Relaxed point defects in In7Ga5O18 (P-62m)

Each is one defect in a periodic cell, named by the atoms that it adds and removes. Nearby atoms may have rearranged, and its site needn't be the most stable one. Unless it was free, the lattice is the bulk crystal's, which may come from another functional.

In in place of one O atom (Ga15In22O53, charge +5), loosely relaxed in r2SCAN:
90
Lattice="8.7021 5.0241 0 0 10.0483 0 0 0 12.1523" pbc="T T T"
In 8.653 5.029 0.03
O 1.839 3.251 0.101
O 1.836 6.811 0.096
O 4.741 8.22 0.214
O 7.812 10.051 0.23
O 4.738 11.884 0.222
O 5.903 3.55 1.946
O 5.907 6.497 1.941
O 8.683 8.288 2.012
O 2.766 8.481 2.038
O 2.767 11.614 2.041
O 8.683 11.806 2.013
O 2.942 5.028 2.134
O 8.649 5.025 2.091
O 5.545 10.046 2.325
In 4.737 8.045 2.5
In 4.738 12.046 2.508
In 7.891 10.047 2.825
In 1.896 3.337 3.108
In 1.895 6.711 3.109
In 7.715 6.688 3.115
In 1.772 10.048 3.115
In 7.715 13.405 3.114
In 4.849 5.023 3.228
O 0.935 1.687 4.148
O 3.897 3.222 4.069
O 0.931 5.022 4.102
O 3.9 6.825 4.069
O 0.935 8.36 4.147
O 6.745 8.402 4.134
O 6.746 11.682 4.132
O 6.785 5.021 4.176
In 5.519 10.041 4.529
O 4.78 5.018 5.935
O 4.752 8.614 5.948
O 2.002 10.045 5.866
O 4.752 11.476 5.944
O 1.933 3.348 6.033
Ga 3.842 3.323 6.014
Ga 0.965 5.021 6.037
O 1.934 6.694 6.03
Ga 3.843 6.715 6.013
Ga 0.986 1.675 6.092
Ga 6.741 5.015 6.098
O 7.76 6.669 6.097
Ga 0.985 8.365 6.091
O 7.673 10.04 6.053
O 7.758 13.408 6.095
Ga 6.887 8.297 6.191
Ga 6.885 11.781 6.191
Ga 3.67 10.045 6.592
O 3.921 3.271 7.927
O 3.922 6.774 7.927
O 1.025 1.609 8.026
O 0.924 5.025 7.96
O 6.734 5.02 8.012
O 1.024 8.439 8.024
O 6.725 8.368 8.054
O 6.723 11.722 8.053
O 3.819 10.049 8.348
In 1.928 3.351 8.989
In 4.827 5.023 9.009
In 1.928 6.701 8.989
In 7.74 6.704 9.068
In 7.756 10.047 9.073
In 7.739 13.389 9.071
In 4.835 8.319 9.169
In 4.834 11.778 9.17
In 1.897 10.05 9.334
O 2.892 5.027 9.986
O 0.014 3.385 10.132
O 5.793 3.356 10.122
O 8.625 5.024 10.087
O 0.011 6.666 10.133
O 5.794 6.692 10.12
O 5.817 10.05 10.113
O 2.914 1.781 10.183
O 2.914 8.274 10.181
O 2.049 10.053 12.006
Ga 2.824 1.696 12.109
Ga 5.823 3.416 12.055
In 2.881 5.031 12.13
O 4.932 5.027 12.053
Ga 5.824 6.637 12.051
O 7.655 6.844 12.092
Ga 2.825 8.363 12.107
Ga 8.685 8.373 12.114
In 5.758 10.053 12.148
Ga 8.683 11.73 12.116
O 7.655 13.262 12.094

In in place of one O atom (Ga15In22O53, charge -1), loosely relaxed in r2SCAN:
90
Lattice="8.7021 5.0241 0 0 10.0483 0 0 0 12.1523" pbc="T T T"
In 2.938 4.996 0.009
Ga 5.807 6.677 0.015
In 5.825 10.04 0.023
Ga 8.699 11.686 0.012
Ga 5.801 13.39 0.05
O 5.003 5.013 0.15
O 2.098 10.006 0.103
O 7.899 10.005 0.15
O 3.071 8.095 1.811
O 2.907 1.807 1.928
O 0.058 3.267 2.048
O 8.615 5.107 2.033
O 0.035 6.718 1.978
O 5.826 6.718 2.026
O 5.836 13.345 2.042
O 2.909 4.988 2.114
O 5.799 10.034 2.093
In 2.041 9.921 2.31
In 4.872 5.01 3.027
In 7.779 10.037 2.966
In 1.941 3.327 3.141
In 1.96 6.67 3.086
In 7.726 6.716 3.137
In 4.853 8.329 3.116
In 4.841 11.715 3.139
In 7.765 13.38 3.122
O 1.134 8.512 3.721
O 3.664 9.997 3.724
O 0.934 5.032 4.119
O 6.79 8.412 4.126
O 6.83 11.661 4.096
O 3.882 3.347 4.157
O 6.761 5.023 4.154
O 3.884 6.68 4.178
O 0.982 1.654 4.286
In 1.973 9.975 5.178
O 1.849 6.764 6.048
O 4.814 8.485 6.036
O 4.954 11.776 6.01
O 7.623 13.327 6.017
Ga 3.884 3.357 6.094
O 1.929 3.494 6.083
Ga 6.749 5.016 6.092
Ga 0.954 5.118 6.075
Ga 3.822 6.776 6.106
O 7.618 6.772 6.097
Ga 6.688 8.428 6.077
Ga 6.796 11.678 6.076
Ga 0.757 2.045 6.188
O 4.81 5.054 6.223
O 7.742 10.033 6.184
Ga 0.748 8.32 6.425
Ga 4.017 10.21 6.436
O 0.989 1.642 7.996
O 3.845 3.249 8.025
O 6.839 4.983 8.017
O 3.813 6.786 8.031
O 0.993 5.045 8.052
O 6.71 8.358 8.052
O 6.747 11.743 8.071
O 0.911 8.307 8.264
O 3.928 10.051 8.273
In 4.838 5.02 8.887
In 7.739 10.04 8.986
In 1.927 3.344 9.107
In 7.694 6.708 9.083
In 1.941 10.04 9.146
In 1.914 6.658 9.22
In 4.858 8.321 9.236
In 4.855 11.762 9.244
In 7.673 13.353 9.238
O 2.984 4.988 10.047
O 0.006 0.042 10.063
O 5.785 6.579 10.117
O 8.688 8.372 10.101
O 5.878 10.054 10.105
O 2.847 1.66 10.17
O 5.746 3.432 10.167
O 2.879 8.38 10.156
O 8.638 11.635 10.183
O 1.85 6.751 11.989
O 4.825 8.229 11.956
Ga 2.907 1.722 12.116
O 1.843 3.248 12.061
Ga 0.005 3.338 12.133
In 8.629 5.039 12.113
O 7.64 6.86 12.086
Ga 2.953 8.261 12.062
O 4.771 11.844 12.065
O 7.655 13.249 12.069

In in place of one O atom (Ga15In22O53, charge -3), loosely relaxed in r2SCAN:
90
Lattice="8.7021 5.0241 0 0 10.0483 0 0 0 12.1523" pbc="T T T"
Ga 5.794 3.357 0.047
In 2.922 5.023 0.032
Ga 5.794 6.69 0.039
In 5.801 10.048 0.025
Ga 8.684 11.705 0
O 7.864 10.05 0.105
O 4.996 5.024 0.154
O 2.069 10.048 0.167
O 3.04 1.886 1.859
O 3.04 8.168 1.861
O 0.023 3.348 1.962
O 8.452 5.013 1.962
O 0.014 6.723 1.968
O 5.808 6.746 2.035
O 5.821 13.351 2.036
O 2.895 5.024 2.13
O 5.787 10.048 2.091
In 1.954 10.053 2.405
In 4.867 5.024 3.045
In 7.768 10.051 2.953
In 1.936 3.337 3.115
In 1.936 6.716 3.109
In 7.743 6.723 3.094
In 4.827 11.729 3.141
In 7.744 13.379 3.132
In 4.829 8.369 3.151
O 1.062 1.527 3.715
O 1.076 8.528 3.73
O 3.666 10.048 3.747
O 0.911 5.03 4.099
O 6.822 8.421 4.095
O 6.81 11.668 4.106
O 3.894 3.37 4.169
O 6.739 5.031 4.165
O 3.885 6.678 4.171
In 1.958 10.025 5.306
O 1.9 3.437 6.038
O 4.931 8.365 6.034
O 4.931 11.727 6.049
O 7.676 13.317 6.045
Ga 3.849 3.309 6.102
Ga 0.942 5.021 6.075
Ga 6.805 5.022 6.09
O 1.901 6.601 6.067
Ga 3.847 6.737 6.105
O 7.699 6.766 6.059
Ga 6.786 8.381 6.067
Ga 6.782 11.695 6.079
O 7.735 10.04 6.187
Ga 0.898 1.832 6.339
O 4.822 5.022 6.253
Ga 0.87 8.2 6.379
Ga 4.06 10.048 6.412
O 3.808 3.251 8.041
O 6.857 5.016 8.016
O 3.816 6.798 8.046
O 0.993 5.013 8.076
O 6.735 8.351 8.07
O 6.741 11.745 8.072
O 0.938 1.738 8.216
O 0.917 8.293 8.251
O 3.949 10.044 8.279
In 4.84 5.023 8.853
In 7.74 10.043 8.992
In 1.941 10.043 9.115
In 1.918 3.369 9.217
In 1.918 6.666 9.218
In 7.681 6.731 9.16
In 4.852 11.766 9.24
In 7.675 13.356 9.206
In 4.855 8.327 9.254
O 0 0.009 10.059
O 5.74 3.467 10.13
O 3.005 5.022 10.068
O 5.76 6.578 10.131
O 5.881 10.05 10.104
O 2.862 8.406 10.186
O 8.649 8.428 10.163
O 8.653 11.644 10.168
O 2.864 11.683 10.183
O 1.84 3.263 12.007
O 1.839 6.783 12.016
O 4.799 8.235 11.969
O 4.8 11.859 11.976
O 7.628 13.236 12.013
Ga 2.925 1.736 12.112
In 8.62 5.028 12.092
O 7.628 6.865 12.06
Ga 2.923 8.312 12.116
Ga 8.686 8.396 12.146

In in place of one O atom (Ga15In22O53, charge +2, atomic moments summing to 0.7 μB), loosely relaxed in r2SCAN:
90
Lattice="8.7021 5.0241 0 0 10.0483 0 0 0 12.1523" pbc="T T T"
Ga 2.957 1.737 0.017
O 1.835 3.222 0.005
In 2.882 5.028 0.032
O 4.989 5.022 0.024
O 1.832 6.833 0.005
O 4.816 8.195 0.004
Ga 2.957 8.318 0.021
Ga 8.676 8.318 0.05
O 4.814 11.909 0.012
Ga 8.675 11.776 0.05
O 7.91 10.046 0.182
O 2.248 10.053 0.292
In 7.558 5.034 1.645
O 2.933 1.763 2.03
O 5.977 6.581 2.038
O 2.933 8.287 2.026
O 5.984 3.469 2.057
O 2.882 5.025 2.114
O 8.662 8.255 2.07
O 5.727 10.049 2.067
O 8.659 11.842 2.071
In 1.986 10.049 2.915
In 7.739 10.047 2.914
In 1.92 3.355 3.133
In 4.8 5.025 3.128
In 1.919 6.695 3.129
In 4.811 8.363 3.104
In 4.811 11.734 3.104
In 7.732 6.905 3.592
In 7.726 13.193 3.585
O 1.054 1.581 4.133
O 3.901 3.349 4.127
O 0.879 5.024 4.104
O 3.901 6.698 4.126
O 1.046 8.47 4.127
O 3.796 10.047 4.106
O 6.749 5.026 4.194
O 6.673 8.56 4.175
O 6.673 11.535 4.174
O 7.721 6.77 5.942
O 7.718 13.323 5.94
O 1.925 3.38 5.97
O 1.924 6.668 5.969
Ga 3.858 10.044 6.036
Ga 0.997 1.71 6.08
Ga 3.838 3.34 6.093
Ga 0.947 5.023 6.103
O 4.777 5.02 6.128
Ga 6.71 5.023 6.095
Ga 3.838 6.702 6.092
Ga 0.994 8.337 6.077
O 4.788 8.37 6.057
Ga 6.701 8.454 6.128
Ga 6.701 11.639 6.125
O 4.788 11.719 6.061
O 7.741 10.046 6.176
O 1.918 10.045 6.262
O 0.933 1.804 7.977
O 3.795 3.314 8.041
O 6.747 5.026 7.957
O 3.797 6.734 8.041
O 0.931 8.244 7.975
O 6.701 8.396 8.036
O 3.937 10.046 8.002
O 6.702 11.7 8.034
O 0.968 5.024 8.073
In 1.958 10.049 8.721
In 4.792 5.025 8.957
In 7.687 6.764 8.961
In 7.687 13.335 8.955
In 4.767 8.368 9.11
In 7.732 10.05 9.071
In 4.767 11.729 9.101
In 1.891 3.345 9.169
In 1.89 6.705 9.168
O 0.013 10.05 9.677
O 5.8 3.38 10.059
O 2.916 5.026 10.099
O 5.801 6.672 10.066
O 5.786 10.052 10.082
O 8.613 8.352 10.201
O 2.809 8.456 10.164
O 2.811 11.645 10.167
O 8.613 11.749 10.2
In 0.417 10.029 11.589
Ga 5.82 3.381 11.977
Ga 5.82 6.668 11.989
O 7.74 6.599 12.111
In 5.808 10.052 12.147
O 7.728 13.487 12.121

In in place of one O atom (Ga15In22O53, charge +4, atomic moments summing to 0.7 μB), loosely relaxed in r2SCAN:
90
Lattice="8.7021 5.0241 0 0 10.0483 0 0 0 12.1523" pbc="T T T"
In 8.671 5.028 0.041
O 1.839 3.251 0.103
O 1.838 6.805 0.099
O 7.869 10.052 0.052
O 4.748 8.203 0.179
O 4.746 11.899 0.185
O 5.9 3.537 1.964
O 5.903 6.509 1.961
O 8.65 8.345 2.038
O 2.767 8.465 2.006
O 2.769 11.63 2.009
O 8.653 11.753 2.04
O 2.947 5.026 2.121
O 8.686 5.025 2.105
O 5.699 10.046 2.118
In 4.759 8.094 2.499
In 4.76 11.997 2.506
In 7.835 10.048 3
In 1.895 3.344 3.072
In 1.896 6.701 3.074
In 7.722 6.706 3.105
In 1.829 10.048 3.149
In 7.722 13.39 3.105
In 4.843 5.023 3.254
O 0.94 1.696 4.144
O 3.892 3.215 4.068
O 0.974 5.021 4.122
O 3.895 6.831 4.068
O 0.942 8.351 4.143
O 6.808 5.023 4.163
O 6.647 8.477 4.156
O 6.642 11.614 4.154
In 5.17 10.042 4.445
O 4.786 5.02 5.914
O 1.968 10.045 5.896
Ga 3.846 3.314 6.02
Ga 3.848 6.728 6.02
Ga 0.96 1.691 6.087
O 1.939 3.343 6.06
Ga 0.987 5.022 6.057
Ga 6.747 5.019 6.082
O 1.94 6.699 6.056
O 7.733 6.709 6.077
Ga 0.959 8.352 6.088
O 4.736 8.594 6.051
O 7.741 10.044 6.082
O 4.734 11.495 6.051
O 7.731 13.375 6.073
Ga 6.846 8.359 6.165
Ga 6.841 11.727 6.164
Ga 3.632 10.043 6.633
O 3.928 3.296 7.944
O 3.928 6.748 7.944
O 1.021 1.607 8.025
O 0.958 5.023 7.989
O 6.743 5.021 7.996
O 1.02 8.439 8.023
O 6.73 8.379 8.047
O 6.73 11.712 8.046
O 3.792 10.046 8.389
In 1.94 3.346 8.983
In 4.839 5.022 9.027
In 1.939 6.701 8.984
In 7.747 6.71 9.037
In 7.746 13.385 9.037
In 7.773 10.047 9.092
In 4.845 8.313 9.161
In 4.845 11.782 9.16
In 1.892 10.048 9.37
O 2.906 5.025 10.003
O 0.024 3.35 10.114
O 5.816 3.36 10.125
O 8.611 5.024 10.091
O 0.023 6.7 10.114
O 5.816 6.686 10.123
O 5.816 10.049 10.096
O 2.921 1.793 10.184
O 2.92 8.258 10.184
O 2.061 10.052 11.965
Ga 2.842 1.701 12.105
Ga 5.834 3.411 12.067
In 2.892 5.028 12.129
O 4.949 5.025 12.069
Ga 5.834 6.64 12.064
O 7.669 6.844 12.13
Ga 2.842 8.354 12.106
Ga 8.696 8.379 12.104
In 5.801 10.052 12.13
Ga 8.696 11.725 12.103
O 7.67 13.261 12.132
